Relaxed structures from a DFT study of an adatom of Ag on free-standing monolayer 2H-MoSe2

They can include metastable forms and reference structures, such as a clean host or a free molecule. Learned potentials proposed many of the starting structures, and made any amorphous part.

A slab (AgMo36Se72, charge +1), relaxed in HSE06:
109
Lattice="19.6876 0 0 -9.8438 17.05 0 0 0 19" pbc="T T F"
Se 0 1.898 6.848
Se 6.565 1.896 6.846
Se 9.844 1.896 6.843
Se 13.123 1.896 6.845
Se -1.642 4.734 6.844
Se 1.643 4.734 6.844
Se 4.925 4.736 6.843
Se 8.205 4.735 6.843
Se 11.483 4.735 6.843
Se 14.763 4.736 6.843
Se -3.283 7.577 6.841
Se 0 7.576 6.84
Se 3.283 7.577 6.841
Se 6.564 7.575 6.843
Se 9.844 7.575 6.846
Se 13.124 7.576 6.843
Se -4.924 10.418 6.844
Se -1.642 10.42 6.84
Se 1.642 10.42 6.84
Se 4.925 10.418 6.844
Se -6.56 13.259 6.848
Se -3.282 13.264 6.844
Se 0 13.263 6.841
Se 3.282 13.264 6.844
Se 6.56 13.259 6.848
Se -1.639 16.105 6.843
Se 1.64 16.105 6.843
Se 3.288 1.894 6.851
Se 16.4 1.894 6.851
Se 8.207 10.414 6.851
Se 11.481 10.414 6.851
Se 9.844 13.249 6.861
Se -8.193 16.109 6.861
Se -4.919 16.108 6.851
Se 4.919 16.108 6.851
Se 8.193 16.109 6.861
Mo 0 0.009 8.5
Mo 3.298 0.009 8.512
Mo 6.568 0.002 8.499
Mo 9.844 0.002 8.494
Mo 13.12 0.002 8.499
Mo 16.39 0.009 8.512
Mo -1.642 2.842 8.5
Mo 1.643 2.842 8.5
Mo 4.927 2.845 8.499
Mo 8.205 2.842 8.495
Mo 11.483 2.842 8.495
Mo 14.761 2.845 8.499
Mo 0 5.683 8.493
Mo 3.284 5.683 8.494
Mo 6.564 5.682 8.494
Mo 9.844 5.681 8.495
Mo 13.124 5.682 8.494
Mo 16.404 5.683 8.494
Mo -1.641 8.525 8.491
Mo 1.641 8.525 8.491
Mo 4.923 8.523 8.494
Mo 8.202 8.519 8.499
Mo 11.486 8.519 8.499
Mo 14.765 8.523 8.494
Mo 9.844 11.348 8.512
Mo -6.563 11.365 8.5
Mo -3.282 11.367 8.493
Mo 0 11.367 8.491
Mo 3.282 11.367 8.493
Mo 6.564 11.365 8.5
Mo -8.195 14.204 8.5
Mo -4.921 14.21 8.5
Mo -1.639 14.21 8.494
Mo 1.64 14.21 8.494
Mo 4.921 14.21 8.5
Mo 8.196 14.204 8.5
Se 0 1.905 10.15
Se 6.569 1.898 10.149
Se 9.844 1.895 10.146
Se 13.119 1.898 10.149
Se -1.642 4.742 10.145
Se 1.642 4.742 10.145
Se 4.925 4.741 10.147
Se 8.204 4.735 10.146
Se 11.484 4.735 10.146
Se 14.763 4.741 10.147
Se -3.28 7.578 10.143
Se 0 7.579 10.142
Se 3.28 7.578 10.143
Se 6.559 7.573 10.147
Se 9.844 7.57 10.149
Se 13.129 7.573 10.147
Se -4.917 10.415 10.146
Se -1.639 10.419 10.142
Se 1.64 10.419 10.142
Se 4.918 10.415 10.145
Se -6.553 13.256 10.15
Se -3.275 13.259 10.145
Se 0 13.26 10.143
Se 3.276 13.259 10.145
Se 6.553 13.256 10.15
Se 9.844 13.26 10.143
Se -8.202 16.103 10.143
Se -1.634 16.102 10.147
Se 1.635 16.102 10.147
Se 8.202 16.103 10.143
Se 3.291 1.911 10.153
Se 16.397 1.911 10.153
Se 8.194 10.403 10.153
Se 11.494 10.403 10.153
Se -4.903 16.102 10.153
Se 4.903 16.102 10.153
Ag 9.846 15.153 12.16

A slab (AgMo36Se72, net moment 1 μB), relaxed in HSE06:
109
Lattice="19.6876 0 0 -9.8438 17.05 0 0 0 19" pbc="T T F"
Se 0.001 1.884 6.749
Se 3.281 1.892 6.737
Se 6.562 1.893 6.73
Se 9.844 1.894 6.727
Se 13.127 1.894 6.729
Se 16.408 1.892 6.735
Se -1.64 4.73 6.733
Se 1.64 4.73 6.732
Se 4.923 4.734 6.728
Se 8.204 4.736 6.727
Se 11.485 4.736 6.727
Se 14.766 4.736 6.729
Se -3.283 7.578 6.728
Se -0.001 7.576 6.726
Se 3.283 7.577 6.726
Se 6.564 7.578 6.728
Se 9.845 7.579 6.731
Se 13.124 7.579 6.731
Se -4.927 10.424 6.737
Se -1.644 10.421 6.728
Se 1.642 10.421 6.726
Se 4.927 10.422 6.732
Se 8.205 10.42 6.737
Se 11.484 10.421 6.739
Se -3.288 13.263 6.736
Se -0.001 13.263 6.728
Se 3.287 13.263 6.732
Se 6.572 13.265 6.748
Se -4.924 16.102 6.739
Se -1.642 16.103 6.73
Se 1.641 16.103 6.728
Se 4.925 16.103 6.735
Se -6.571 13.265 6.753
Se 9.845 13.266 6.759
Se -8.207 16.099 6.758
Se 8.209 16.099 6.756
Mo 3.288 0.004 8.389
Mo 6.565 0.001 8.383
Mo 9.844 0 8.378
Mo 13.123 0 8.38
Mo 16.4 0.004 8.386
Mo 1.644 2.84 8.39
Mo 4.925 2.843 8.382
Mo 8.205 2.842 8.377
Mo 11.485 2.842 8.377
Mo 14.765 2.843 8.381
Mo 18.045 2.84 8.39
Mo -3.282 5.683 8.379
Mo 0 5.683 8.379
Mo 3.283 5.683 8.378
Mo 6.564 5.682 8.377
Mo 9.844 5.682 8.378
Mo 13.125 5.683 8.379
Mo -4.922 8.524 8.382
Mo -1.641 8.525 8.376
Mo 1.641 8.525 8.374
Mo 4.923 8.523 8.378
Mo 8.202 8.522 8.382
Mo 11.485 8.522 8.384
Mo -3.281 11.367 8.383
Mo 0 11.367 8.376
Mo 3.281 11.367 8.379
Mo 6.565 11.365 8.39
Mo 9.843 11.358 8.389
Mo 13.122 11.365 8.395
Mo -8.205 14.209 8.416
Mo -4.922 14.211 8.394
Mo -1.64 14.209 8.381
Mo 1.641 14.209 8.378
Mo 4.922 14.211 8.389
Mo 8.205 14.209 8.413
Mo -9.843 17.048 8.413
Se 0 1.907 10.049
Se 3.289 1.901 10.039
Se 6.567 1.897 10.03
Se 9.845 1.895 10.028
Se 13.123 1.896 10.029
Se 16.399 1.9 10.038
Se -1.642 4.74 10.032
Se 1.643 4.741 10.031
Se 4.924 4.739 10.029
Se 8.204 4.735 10.028
Se 11.484 4.735 10.028
Se 14.765 4.738 10.03
Se -3.28 7.577 10.028
Se 0.001 7.58 10.026
Se 3.281 7.578 10.026
Se 6.561 7.574 10.029
Se 9.843 7.572 10.031
Se 13.127 7.574 10.032
Se -4.918 10.415 10.036
Se -1.638 10.418 10.028
Se 1.639 10.418 10.026
Se 4.918 10.415 10.031
Se 8.201 10.409 10.04
Se 11.484 10.409 10.042
Se -3.275 13.26 10.035
Se 0.001 13.26 10.028
Se 3.277 13.26 10.031
Se 6.551 13.254 10.048
Se -4.913 16.107 10.041
Se -1.637 16.103 10.031
Se 1.639 16.103 10.029
Se 4.914 16.106 10.038
Se -6.552 13.255 10.053
Se 9.842 13.258 10.067
Se -8.202 16.105 10.067
Se 8.201 16.104 10.065
Ag 9.846 15.154 12.274

A slab (AgMo36Se72, charge +1), relaxed in rev-vdW-DF2:
109
Lattice="19.8217 0 0 -9.9108 17.1661 0 0 0 19" pbc="T T F"
Se 0 1.911 6.844
Se 3.311 1.908 6.846
Se 6.61 1.908 6.841
Se 9.911 1.908 6.838
Se 13.212 1.909 6.841
Se 16.511 1.909 6.846
Se -1.654 4.766 6.843
Se 1.653 4.766 6.842
Se 4.958 4.768 6.839
Se 8.26 4.767 6.838
Se 11.562 4.767 6.838
Se 14.864 4.769 6.84
Se -3.305 7.628 6.84
Se 0 7.628 6.84
Se 3.305 7.628 6.839
Se 6.608 7.627 6.839
Se 9.911 7.626 6.84
Se 13.214 7.627 6.84
Se -4.958 10.49 6.843
Se -1.653 10.491 6.84
Se 1.652 10.491 6.839
Se 4.958 10.49 6.841
Se 8.262 10.483 6.845
Se 11.561 10.483 6.845
Se -6.604 13.349 6.843
Se 6.604 13.35 6.843
Se -3.304 13.354 6.843
Se 0 13.353 6.84
Se 3.304 13.354 6.842
Se -4.951 16.217 6.846
Se -1.65 16.214 6.84
Se 1.65 16.214 6.84
Se 4.951 16.218 6.846
Se 9.911 13.339 6.855
Se -8.248 16.219 6.855
Se 8.248 16.219 6.855
Mo 0 0.008 8.517
Mo 3.323 0.011 8.528
Mo 6.614 0.002 8.517
Mo 9.911 0.002 8.513
Mo 13.208 0.002 8.517
Mo 16.499 0.011 8.528
Mo 1.654 2.86 8.519
Mo 4.961 2.865 8.517
Mo 8.261 2.862 8.513
Mo 11.561 2.862 8.513
Mo 14.861 2.865 8.517
Mo 18.168 2.86 8.519
Mo 0 5.721 8.514
Mo 3.306 5.721 8.514
Mo 6.609 5.721 8.512
Mo 9.911 5.719 8.513
Mo 13.213 5.721 8.513
Mo 16.516 5.721 8.515
Mo -1.652 8.583 8.513
Mo 1.653 8.582 8.512
Mo 4.957 8.581 8.513
Mo 8.258 8.576 8.516
Mo 11.564 8.576 8.517
Mo 14.865 8.581 8.514
Mo -3.305 11.445 8.514
Mo 0 11.445 8.513
Mo 3.305 11.444 8.513
Mo 6.609 11.443 8.518
Mo 9.911 11.421 8.527
Mo 13.212 11.443 8.519
Mo -8.252 14.301 8.517
Mo -4.956 14.307 8.519
Mo -1.651 14.307 8.514
Mo 1.651 14.307 8.514
Mo 4.956 14.307 8.518
Mo 8.252 14.301 8.517
Se 0 1.916 10.192
Se 3.314 1.923 10.194
Se 6.614 1.911 10.19
Se 9.911 1.909 10.187
Se 13.208 1.911 10.19
Se 16.508 1.923 10.194
Se -1.653 4.772 10.188
Se 1.654 4.772 10.188
Se 4.959 4.773 10.188
Se 8.26 4.768 10.186
Se 11.561 4.768 10.187
Se 14.863 4.773 10.189
Se -3.303 7.629 10.187
Se 0 7.63 10.186
Se 3.304 7.629 10.186
Se 6.605 7.624 10.188
Se 9.911 7.621 10.189
Se 13.217 7.624 10.189
Se -4.953 10.487 10.188
Se -1.651 10.49 10.186
Se 1.652 10.49 10.185
Se 4.953 10.487 10.187
Se 8.25 10.473 10.192
Se 11.571 10.473 10.193
Se -6.6 13.347 10.192
Se 6.6 13.346 10.191
Se 9.911 13.347 10.177
Se -3.299 13.351 10.189
Se 0 13.351 10.187
Se 3.299 13.35 10.188
Se -8.255 16.214 10.178
Se -4.936 16.213 10.194
Se -1.645 16.213 10.189
Se 1.646 16.213 10.189
Se 4.937 16.213 10.193
Se 8.256 16.214 10.178
Ag 9.912 15.255 12.162

A slab (AgMo36Se72, net moment 1 μB), relaxed in rev-vdW-DF2:
109
Lattice="19.8217 0 0 -9.9108 17.1661 0 0 0 19" pbc="T T F"
Se 6.607 1.907 6.747
Se 9.911 1.907 6.745
Se 13.215 1.908 6.747
Se 4.954 4.769 6.748
Se 8.258 4.768 6.745
Se 11.563 4.769 6.745
Se 14.868 4.77 6.748
Se 6.605 7.629 6.747
Se 9.911 7.629 6.747
Se 13.217 7.63 6.747
Se 8.258 10.489 6.749
Se 11.564 10.489 6.75
Se -1.651 16.211 6.748
Se 1.652 16.211 6.747
Se 0.001 1.9 6.763
Se 3.304 1.908 6.752
Se 16.518 1.91 6.75
Se -1.65 4.765 6.755
Se 1.651 4.764 6.755
Se -3.302 7.63 6.751
Se 0 7.628 6.753
Se 3.303 7.629 6.751
Se -4.958 10.493 6.754
Se -1.652 10.491 6.753
Se 1.652 10.49 6.752
Se 4.958 10.493 6.754
Se -6.614 13.355 6.762
Se -3.307 13.352 6.754
Se 0 13.35 6.751
Se 3.308 13.352 6.754
Se 6.614 13.356 6.761
Se 9.911 13.354 6.766
Se -8.262 16.21 6.766
Se -4.954 16.212 6.751
Se 4.955 16.213 6.75
Se 8.262 16.211 6.766
Mo 3.313 0.005 8.422
Mo 6.611 0 8.421
Mo 9.911 0 8.419
Mo 13.211 0.001 8.42
Mo 16.509 0.006 8.421
Mo 1.654 2.858 8.431
Mo 4.958 2.863 8.422
Mo 8.26 2.861 8.417
Mo 11.562 2.862 8.417
Mo 14.865 2.864 8.421
Mo 18.168 2.858 8.43
Mo -3.304 5.722 8.424
Mo 0 5.722 8.427
Mo 3.304 5.722 8.424
Mo 6.608 5.721 8.419
Mo 9.911 5.72 8.417
Mo 13.214 5.722 8.419
Mo -4.956 8.582 8.423
Mo -1.652 8.583 8.425
Mo 1.652 8.583 8.425
Mo 4.956 8.582 8.423
Mo 8.257 8.58 8.42
Mo 11.564 8.579 8.42
Mo -3.304 11.444 8.426
Mo 0 11.444 8.424
Mo 3.304 11.444 8.425
Mo 6.611 11.444 8.428
Mo 9.911 11.432 8.42
Mo 13.21 11.443 8.429
Mo -8.261 14.306 8.444
Mo -4.956 14.308 8.429
Mo -1.651 14.306 8.423
Mo 1.652 14.306 8.422
Mo 4.957 14.309 8.428
Mo 8.261 14.307 8.444
Mo -9.91 17.164 8.445
Se 0 1.914 10.11
Se 3.312 1.911 10.1
Se 6.611 1.909 10.092
Se 9.911 1.909 10.09
Se 13.211 1.91 10.091
Se 16.51 1.912 10.1
Se -1.654 4.77 10.099
Se 1.654 4.769 10.099
Se 4.958 4.769 10.095
Se 8.26 4.767 10.091
Se 11.561 4.768 10.09
Se 14.864 4.77 10.094
Se -3.304 7.629 10.096
Se 0 7.63 10.098
Se 3.305 7.629 10.096
Se 6.608 7.626 10.094
Se 9.911 7.625 10.091
Se 13.214 7.626 10.094
Se -4.956 10.488 10.098
Se -1.651 10.49 10.098
Se 1.652 10.49 10.098
Se 4.956 10.489 10.097
Se 8.259 10.481 10.098
Se 11.562 10.481 10.099
Se -6.601 13.348 10.109
Se 6.601 13.348 10.108
Se 9.91 13.347 10.116
Se -3.302 13.352 10.098
Se 0.001 13.352 10.095
Se 3.303 13.353 10.097
Se -8.256 16.213 10.117
Se -4.948 16.216 10.099
Se -1.649 16.214 10.094
Se 1.65 16.214 10.094
Se 4.948 16.217 10.098
Se 8.256 16.214 10.116
Ag 9.912 15.255 12.255

A slab (AgMo36Se72, charge -1), relaxed in rev-vdW-DF2:
109
Lattice="19.8217 0 0 -9.9108 17.1661 0 0 0 19" pbc="T T F"
Se 0 1.888 6.734
Se 3.301 1.905 6.71
Se 6.605 1.906 6.705
Se 9.911 1.906 6.701
Se 13.216 1.906 6.705
Se 16.521 1.905 6.709
Se -1.647 4.76 6.718
Se 1.647 4.76 6.718
Se 4.951 4.77 6.706
Se 8.257 4.769 6.701
Se 11.564 4.769 6.701
Se 14.87 4.77 6.706
Se -3.301 7.631 6.713
Se 0 7.629 6.715
Se 3.301 7.631 6.713
Se 6.603 7.632 6.706
Se 9.911 7.632 6.704
Se 13.218 7.632 6.706
Se -4.96 10.499 6.718
Se -1.652 10.491 6.715
Se 1.652 10.491 6.715
Se 4.96 10.498 6.718
Se 8.26 10.494 6.709
Se 11.562 10.494 6.709
Se 0 13.349 6.713
Se -6.625 13.362 6.734
Se -3.313 13.352 6.718
Se 3.313 13.352 6.718
Se 6.625 13.362 6.734
Se 9.911 13.371 6.73
Se -8.276 16.203 6.73
Se -4.959 16.212 6.71
Se -1.652 16.208 6.706
Se 1.652 16.208 6.706
Se 4.959 16.211 6.709
Se 8.275 16.203 6.731
Mo 3.303 0 8.372
Mo 6.611 -0.001 8.377
Mo 9.911 0 8.377
Mo 13.211 -0.001 8.377
Mo 16.518 0 8.372
Mo 1.657 2.854 8.393
Mo 4.957 2.864 8.377
Mo 8.26 2.862 8.373
Mo 11.562 2.862 8.373
Mo 14.865 2.864 8.377
Mo 18.165 2.854 8.393
Mo -3.303 5.722 8.383
Mo 0 5.724 8.389
Mo 3.303 5.722 8.383
Mo 6.607 5.722 8.376
Mo 9.911 5.721 8.373
Mo 13.214 5.722 8.376
Mo -4.955 8.584 8.383
Mo -1.651 8.584 8.387
Mo 1.651 8.584 8.387
Mo 4.955 8.584 8.383
Mo 8.257 8.581 8.377
Mo 11.565 8.581 8.377
Mo -3.302 11.443 8.389
Mo 0 11.443 8.387
Mo 3.302 11.443 8.389
Mo 6.616 11.443 8.392
Mo 9.911 11.445 8.372
Mo 13.206 11.443 8.392
Mo -4.959 14.313 8.393
Mo -1.653 14.304 8.383
Mo 1.652 14.304 8.383
Mo 4.959 14.313 8.392
Mo 8.272 14.313 8.427
Mo 11.549 14.313 8.427
Mo 9.911 17.151 8.427
Se 6.61 1.909 10.046
Se 9.911 1.91 10.048
Se 13.212 1.909 10.046
Se 8.262 4.767 10.047
Se 11.56 4.767 10.047
Se 9.911 7.627 10.046
Se 0 1.916 10.081
Se 3.313 1.904 10.06
Se 16.509 1.904 10.06
Se -1.654 4.766 10.058
Se 1.654 4.766 10.058
Se 4.957 4.768 10.053
Se 14.864 4.768 10.052
Se -3.305 7.629 10.055
Se 0 7.631 10.062
Se 3.305 7.629 10.056
Se 6.609 7.628 10.052
Se 13.213 7.628 10.052
Se -4.959 10.49 10.058
Se -1.65 10.489 10.062
Se 1.65 10.489 10.062
Se 4.958 10.49 10.058
Se 8.266 10.484 10.059
Se 11.555 10.484 10.059
Se -6.6 13.347 10.08
Se 6.6 13.347 10.08
Se -3.305 13.354 10.058
Se 0 13.353 10.056
Se 3.305 13.354 10.058
Se 9.911 13.356 10.116
Se -8.263 16.21 10.116
Se -4.954 16.222 10.06
Se -1.651 16.215 10.053
Se 1.651 16.215 10.053
Se 4.953 16.222 10.06
Se 8.263 16.21 10.116
Ag 9.915 15.258 12.299
